Relaxed structures: V(110) on SrO-ended SrTiO3(001) (cubic perovskite structure)

The metal film is strained to fit the substrate, and the learned potential PET-MAD placed it. DFT then relaxed the substrate's upper half and the film's two nearest planes, with the rest of the film rigid.

The substrate's slab alone (45 O, 15 Sr and 15 Ti atoms), relaxed in r2SCAN+rVV10:
75
Lattice="3.8971 7.7941 0 -7.7941 3.8971 0 0 0 29.6217" pbc="T T F"
O -0.046 1.911 5.501
O -5.888 3.857 5.5
O -1.991 3.857 5.5
O 1.906 3.857 5.5
O -3.943 5.808 5.501
O -0.046 5.808 5.501
O -1.991 7.754 5.5
O 1.906 7.754 5.5
O -3.943 9.705 5.501
O -0.046 9.705 5.501
Ti -1.901 1.997 5.595
Ti -5.798 5.894 5.595
Ti -1.901 5.894 5.595
Ti 1.996 5.894 5.595
Ti -1.901 9.791 5.595
Sr -7.781 3.912 7.338
Sr -3.884 3.912 7.338
Sr 0.014 3.912 7.338
Sr -3.884 7.809 7.338
Sr 0.014 7.809 7.338
O -1.96 1.939 7.431
O -5.857 5.836 7.431
O -1.96 5.836 7.431
O 1.937 5.836 7.431
O -1.96 9.733 7.431
O -3.897 1.949 9.405
Ti -1.949 1.949 9.405
O 0 1.949 9.405
O -5.846 3.897 9.405
O -1.949 3.897 9.405
O 1.949 3.897 9.405
Ti -5.846 5.846 9.405
O -3.897 5.846 9.405
Ti -1.949 5.846 9.405
O 0 5.846 9.405
Ti 1.949 5.846 9.405
O -1.949 7.794 9.405
O 1.949 7.794 9.405
O -3.897 9.743 9.405
Ti -1.949 9.743 9.405
O -1.95 1.948 11.322
Sr -3.898 3.896 11.269
Sr -0.001 3.896 11.269
O -5.847 5.845 11.322
O -1.95 5.845 11.322
O 1.948 5.845 11.322
Sr -3.898 7.793 11.27
Sr -0.001 7.793 11.269
Sr 3.896 7.793 11.269
O -1.95 9.742 11.322
O -3.898 1.948 13.283
Ti -1.949 1.948 13.334
O -0.001 1.948 13.283
O -5.846 3.897 13.283
O -1.949 3.897 13.283
O 1.948 3.897 13.283
Ti -5.846 5.845 13.334
O -3.898 5.845 13.283
Ti -1.949 5.845 13.334
O -0.001 5.845 13.283
Ti 1.948 5.845 13.334
O -1.949 7.794 13.283
O 1.948 7.794 13.283
O -3.898 9.742 13.283
Ti -1.949 9.742 13.334
Sr -3.898 3.896 15.027
Sr -0.001 3.896 15.027
Sr -3.898 7.793 15.027
Sr -0.001 7.793 15.027
Sr 3.896 7.793 15.027
O -1.949 1.948 15.232
O -5.846 5.846 15.232
O -1.949 5.846 15.232
O 1.948 5.846 15.232
O -1.949 9.743 15.232

The strained film alone (48 V atoms), relaxed in r2SCAN+rVV10:
48
Lattice="3.8971 7.7941 0 -7.7941 3.8971 0 0 0 29.6217" pbc="T T F"
V -1.267 1.032 17.725
V -3.865 2.331 17.725
V 1.006 2.331 17.725
V -6.464 3.63 17.725
V -1.592 3.63 17.725
V -4.19 4.929 17.725
V 0.681 4.929 17.725
V -1.917 6.228 17.725
V 2.954 6.228 17.725
V -4.515 7.527 17.725
V 0.356 7.527 17.725
V -2.242 8.826 17.725
V 0.031 0.383 19.677
V -2.567 1.682 19.676
V -5.165 2.981 19.677
V -0.294 2.981 19.676
V -2.892 4.28 19.677
V 1.98 4.28 19.677
V -5.49 5.579 19.677
V -0.619 5.579 19.677
V -3.217 6.878 19.677
V 1.655 6.878 19.677
V -0.943 8.177 19.677
V -3.541 9.476 19.676
V -1.268 1.033 21.747
V -3.866 2.332 21.747
V 1.005 2.332 21.747
V -6.464 3.631 21.747
V -1.593 3.631 21.747
V -4.191 4.93 21.747
V 0.68 4.93 21.747
V -1.918 6.229 21.747
V 2.954 6.229 21.747
V -4.516 7.528 21.747
V 0.356 7.528 21.747
V -2.243 8.827 21.747
V 0.031 0.384 23.851
V -2.567 1.683 23.851
V -5.165 2.982 23.851
V -0.294 2.982 23.851
V -2.892 4.281 23.851
V 1.979 4.281 23.851
V -5.49 5.58 23.851
V -0.619 5.58 23.851
V -3.217 6.879 23.851
V 1.655 6.879 23.851
V -0.943 8.178 23.851
V -3.541 9.477 23.851
